Relaxed structures from a DFT study of H on S's site in free-standing monolayer 1T-SnS2

They can include metastable forms and reference structures, such as a clean host or a free molecule. Learned potentials proposed many of the starting structures, and made any amorphous part.

A slab (HS71Sn36, charge -1), relaxed in rev-vdW-DF2:
108
Lattice="22.0974 0 0 -11.0487 19.1369 0 0 0 19" pbc="T T F"
S 3.851 4.357 7.811
S 1.896 1.082 7.932
S -0.019 4.252 7.92
S 5.535 1.061 7.99
S 9.224 1.073 8.034
S 7.421 4.269 8.004
S -1.858 7.447 7.988
S 16.563 7.436 8.047
S 1.848 7.463 7.965
S 5.57 7.492 7.998
S -3.689 10.629 8.018
S -0.005 10.632 8.003
S 3.694 10.638 8.03
S -5.524 13.823 8.027
S -1.846 13.817 8.021
S 1.842 13.819 8.037
S -7.381 16.994 8.028
S -3.683 16.991 8.008
S -0.001 17.01 8.034
S 20.115 1.048 8.065
S 12.876 1.065 8.065
S 16.549 1.051 8.095
S 14.742 4.248 8.079
S 18.423 4.229 8.08
S 11.069 4.258 8.062
S 12.899 7.45 8.069
S 9.23 7.465 8.051
S 14.725 10.635 8.052
S 7.381 10.653 8.066
S 11.053 10.653 8.082
S 5.513 13.82 8.069
S 9.215 13.855 8.116
S 12.865 13.853 8.092
S 3.67 16.992 8.062
S 7.349 16.986 8.106
S 11.026 17.068 8.199
Sn 2.012 3.281 9.071
Sn 5.569 3.186 9.444
Sn -0.007 6.36 9.427
Sn 3.708 6.415 9.429
Sn 3.66 0.003 9.482
Sn 9.222 3.192 9.529
Sn 7.385 6.393 9.501
Sn 18.423 6.359 9.523
Sn -5.52 9.566 9.518
Sn -1.84 9.558 9.486
Sn 1.839 9.57 9.482
Sn 5.534 9.583 9.524
Sn -7.367 12.769 9.533
Sn -3.689 12.759 9.505
Sn -0.005 12.754 9.504
Sn 3.68 12.759 9.532
Sn -1.849 15.947 9.504
Sn 1.835 15.944 9.528
Sn -5.537 15.96 9.506
Sn -3.681 19.132 9.49
Sn -0.004 19.132 9.531
Sn 20.251 3.127 9.571
Sn 12.895 3.186 9.56
Sn 16.573 3.168 9.58
Sn 11.061 6.386 9.55
Sn 14.741 6.376 9.553
Sn 9.218 9.586 9.556
Sn 12.894 9.579 9.553
Sn 7.364 12.77 9.569
Sn 11.049 12.785 9.589
Sn 5.517 15.946 9.569
Sn -9.216 15.985 9.601
Sn 9.193 15.972 9.636
Sn 3.67 19.129 9.56
Sn 7.352 19.124 9.594
Sn 22.048 0.07 9.767
H -0.492 2.357 10.511
S 3.601 2.219 10.847
S 1.841 5.198 10.816
S 5.513 5.311 10.927
S 0.018 8.478 10.945
S 11.029 2.125 11.028
S 7.347 2.15 10.983
S 9.196 5.321 11.011
S 12.891 5.321 11.039
S 16.576 5.323 11.035
S -1.794 5.364 10.983
S -3.67 8.5 10.985
S 3.674 8.474 10.971
S 7.36 8.496 11.012
S 11.053 8.508 11.038
S 14.743 8.511 11.024
S -5.503 11.684 11.003
S -1.842 11.679 10.98
S 1.834 11.676 10.991
S 5.498 11.666 11.031
S 12.9 11.689 11.043
S -7.34 14.87 11.017
S -3.685 14.888 10.988
S -0.015 14.877 10.996
S 3.656 14.868 11.029
S -5.508 18.106 10.968
S -1.843 18.072 10.994
S 1.807 18.063 11.026
S 14.701 2.138 11.057
S 18.358 2.123 11.086
S 9.21 11.683 11.058
S 7.335 14.847 11.074
S 11.053 14.88 11.098
S -8.968 18.005 11.128
S 5.476 18.064 11.057
S 9.002 17.976 11.189
